Relaxed structures from a DFT study of these cases:
- cleavage on the (100) plane of MoSi2 (I4/mmm); C11b structure
- the (100) surface of MoSi2 (I4/mmm); C11b structure

They can include metastable forms, forms that only their symmetry keeps from distorting, and reference structures, such as a clean host or a free molecule. Many lattices were held, and may come from another functional. Learned potentials proposed many of the starting structures, and made any amorphous part.

A slab (10 Mo and 20 Si atoms), relaxed in r2SCAN with the first 9 atoms held:
30
Lattice="3.202 0 0 0 7.8175 0 0 0 28.5" pbc="T T F"
Mo 0 0 12.654
Si 0 2.621 12.654
Si 0 5.196 12.654
Si 1.601 1.288 14.255
Mo 1.601 3.909 14.255
Si 1.601 6.53 14.255
Mo 0 0 15.856
Si 0 2.621 15.856
Si 0 5.196 15.856
Si 0 5.299 6.448
Mo 0 7.743 6.408
Si 1.601 1.291 7.88
Mo 1.601 3.923 7.905
Si 1.601 6.544 7.858
Si 0 2.602 9.407
Si 0 5.193 9.438
Mo 0 0.008 9.503
Si 1.601 1.302 11.052
Mo 1.601 3.912 11.059
Si 1.601 6.518 11.067
Si 1.601 1.305 17.449
Si 1.601 6.517 17.444
Mo 1.601 3.907 17.455
Mo 0 7.814 18.993
Si 0 2.617 19.123
Si 0 5.217 19.065
Si 1.601 6.526 20.548
Mo 1.601 3.96 20.617
Si 1.601 1.141 20.725
Si 0 2.579 21.942

A slab (10 Mo and 20 Si atoms), relaxed in r2SCAN with the first 9 atoms held:
30
Lattice="3.202 0 0 0 7.8175 0 0 0 28.5" pbc="T T F"
Mo 0 0 12.654
Si 0 2.621 12.654
Si 0 5.196 12.654
Si 1.601 1.288 14.255
Mo 1.601 3.909 14.255
Si 1.601 6.53 14.255
Mo 0 0 15.856
Si 0 2.621 15.856
Si 0 5.196 15.856
Mo 0 0 6.454
Si 1.601 1.295 7.878
Mo 1.601 3.909 7.935
Si 1.601 6.523 7.878
Si 0 2.626 9.394
Si 0 5.191 9.394
Mo 0 0 9.519
Si 1.601 1.31 11.058
Mo 1.601 3.909 11.068
Si 1.601 6.507 11.058
Mo 1.601 3.909 17.421
Si 1.601 1.285 17.456
Si 1.601 6.533 17.456
Si 0 2.617 19.039
Si 0 5.2 19.039
Mo 0 0 19.109
Mo 1.601 3.909 20.527
Si 1.601 1.404 20.615
Si 1.601 6.413 20.615
Si 0 2.734 22.406
Si 0 5.083 22.406

A slab (10 Mo and 20 Si atoms), relaxed in r2SCAN with the first 9 atoms held:
30
Lattice="3.202 0 0 0 7.8175 0 0 0 28.5" pbc="T T F"
Mo 0.001 0 12.654
Si 0.001 2.621 12.654
Si 0.001 5.196 12.654
Si 1.602 1.288 14.255
Mo 1.602 3.909 14.255
Si 1.602 6.53 14.255
Mo 0.001 0 15.856
Si 0.001 2.621 15.856
Si 0.001 5.196 15.856
Si 0.001 2.658 6.473
Mo 1.602 1.155 7.568
Mo 1.602 3.961 7.932
Si 1.602 6.487 7.9
Si 0.001 2.564 9.303
Si 0.001 5.239 9.452
Mo 0.001 7.814 9.503
Si 1.602 1.313 11.057
Mo 1.602 3.904 11.054
Si 1.602 6.518 11.069
Mo 1.602 3.903 17.445
Si 1.602 1.28 17.48
Si 1.602 6.54 17.481
Si 0.001 2.608 18.957
Si 0.001 5.184 19.046
Mo 0.001 7.798 19.044
Si 1.602 6.51 20.528
Mo 1.602 3.966 20.673
Si 0.001 1.998 21.199
Si 0.001 7.602 21.93
Si 0.001 5.129 22.29

A slab (10 Mo and 20 Si atoms), relaxed in r2SCAN with the first 6 atoms held:
30
Lattice="3.202 0 0 0 7.8175 0 0 0 26.9" pbc="T T F"
Mo 0 0 12.654
Si 0 2.621 12.654
Si 0 5.196 12.654
Si 1.601 1.288 14.255
Mo 1.601 3.909 14.255
Si 1.601 6.53 14.255
Si 0 2.535 6.344
Si 0 5.282 6.344
Mo 0 0 6.382
Si 1.601 1.28 7.825
Si 1.601 6.537 7.825
Mo 1.601 3.909 7.868
Si 0 2.608 9.448
Si 0 5.209 9.448
Mo 0 0 9.484
Si 1.601 1.293 11.059
Mo 1.601 3.909 11.056
Si 1.601 6.525 11.059
Mo 0 0 15.853
Si 0 2.616 15.85
Si 0 5.202 15.85
Mo 1.601 3.909 17.425
Si 1.601 1.301 17.461
Si 1.601 6.517 17.461
Mo 0 0 19.041
Si 0 2.628 19.084
Si 0 5.189 19.084
Mo 1.601 3.909 20.527
Si 1.601 1.373 20.565
Si 1.601 6.444 20.565

A slab (20 Mo and 40 Si atoms), relaxed in r2SCAN with the first 12 atoms held:
60
Lattice="3.202 0 0 0 15.6349 0 0 0 26.9" pbc="T T F"
Mo 0 0 12.654
Si 0 2.621 12.654
Si 0 5.196 12.654
Mo 0 7.817 12.654
Si 0 10.439 12.654
Si 0 13.014 12.654
Si 1.601 1.288 14.255
Mo 1.601 3.909 14.255
Si 1.601 6.53 14.255
Si 1.601 9.105 14.255
Mo 1.601 11.726 14.255
Si 1.601 14.347 14.255
Si 0 2.536 6.344
Si 0 5.282 6.344
Si 0 10.353 6.344
Si 0 13.099 6.344
Mo 0 0 6.382
Mo 0 7.817 6.382
Si 1.601 1.28 7.825
Si 1.601 6.537 7.825
Si 1.601 9.098 7.825
Si 1.601 14.355 7.825
Mo 1.601 3.909 7.867
Mo 1.601 11.726 7.867
Si 0 2.608 9.448
Si 0 5.209 9.448
Si 0 10.426 9.448
Si 0 13.027 9.448
Mo 0 0 9.484
Mo 0 7.817 9.484
Si 1.601 1.293 11.059
Mo 1.601 3.909 11.056
Si 1.601 6.524 11.059
Si 1.601 9.111 11.059
Mo 1.601 11.726 11.056
Si 1.601 14.342 11.059
Mo 0 0 15.853
Si 0 2.616 15.851
Si 0 5.202 15.851
Mo 0 7.817 15.853
Si 0 10.433 15.851
Si 0 13.019 15.851
Mo 1.601 3.909 17.425
Mo 1.601 11.726 17.425
Si 1.601 1.3 17.461
Si 1.601 6.517 17.461
Si 1.601 9.118 17.461
Si 1.601 14.334 17.461
Mo 0 0 19.042
Mo 0 7.817 19.042
Si 0 2.629 19.085
Si 0 5.189 19.085
Si 0 10.446 19.085
Si 0 13.006 19.085
Mo 1.601 3.909 20.527
Mo 1.601 11.726 20.527
Si 1.601 1.373 20.565
Si 1.601 6.444 20.565
Si 1.601 9.191 20.565
Si 1.601 14.262 20.565

A slab (20 Mo and 40 Si atoms), relaxed in r2SCAN with the first 18 atoms held:
60
Lattice="3.202 0 0 0 15.6349 0 0 0 28.5" pbc="T T F"
Mo 0 0 12.654
Si 0 2.621 12.654
Si 0 5.196 12.654
Mo 0 7.818 12.654
Si 0 10.439 12.654
Si 0 13.014 12.654
Si 1.601 1.288 14.255
Mo 1.601 3.909 14.255
Si 1.601 6.53 14.255
Si 1.601 9.105 14.255
Mo 1.601 11.726 14.255
Si 1.601 14.348 14.255
Mo 0 0 15.856
Si 0 2.621 15.856
Si 0 5.196 15.856
Mo 0 7.818 15.856
Si 0 10.439 15.856
Si 0 13.014 15.856
Si 0 5.245 6.425
Mo 0 7.818 6.394
Si 0 10.391 6.425
Si 1.601 6.538 7.837
Si 1.601 9.098 7.837
Si 1.601 1.334 7.926
Mo 1.601 3.905 7.91
Mo 1.601 11.731 7.91
Si 1.601 14.302 7.926
Si 0 2.615 9.417
Si 0 5.202 9.434
Si 0 10.433 9.434
Si 0 13.02 9.417
Mo 0 0 9.467
Mo 0 7.818 9.498
Si 1.601 1.301 11.052
Mo 1.601 3.906 11.063
Si 1.601 6.52 11.054
Si 1.601 9.115 11.054
Mo 1.601 11.73 11.063
Si 1.601 14.334 11.052
Mo 1.601 3.906 17.447
Mo 1.601 11.73 17.447
Si 1.601 1.301 17.459
Si 1.601 6.52 17.457
Si 1.601 9.115 17.457
Si 1.601 14.334 17.459
Mo 0 0 19.044
Mo 0 7.818 19.013
Si 0 2.615 19.093
Si 0 5.202 19.077
Si 0 10.433 19.077
Si 0 13.02 19.093
Si 1.601 1.334 20.585
Mo 1.601 3.905 20.601
Mo 1.601 11.731 20.601
Si 1.601 14.302 20.585
Si 1.601 6.538 20.673
Si 1.601 9.098 20.673
Si 0 5.245 22.086
Mo 0 7.818 22.116
Si 0 10.391 22.086
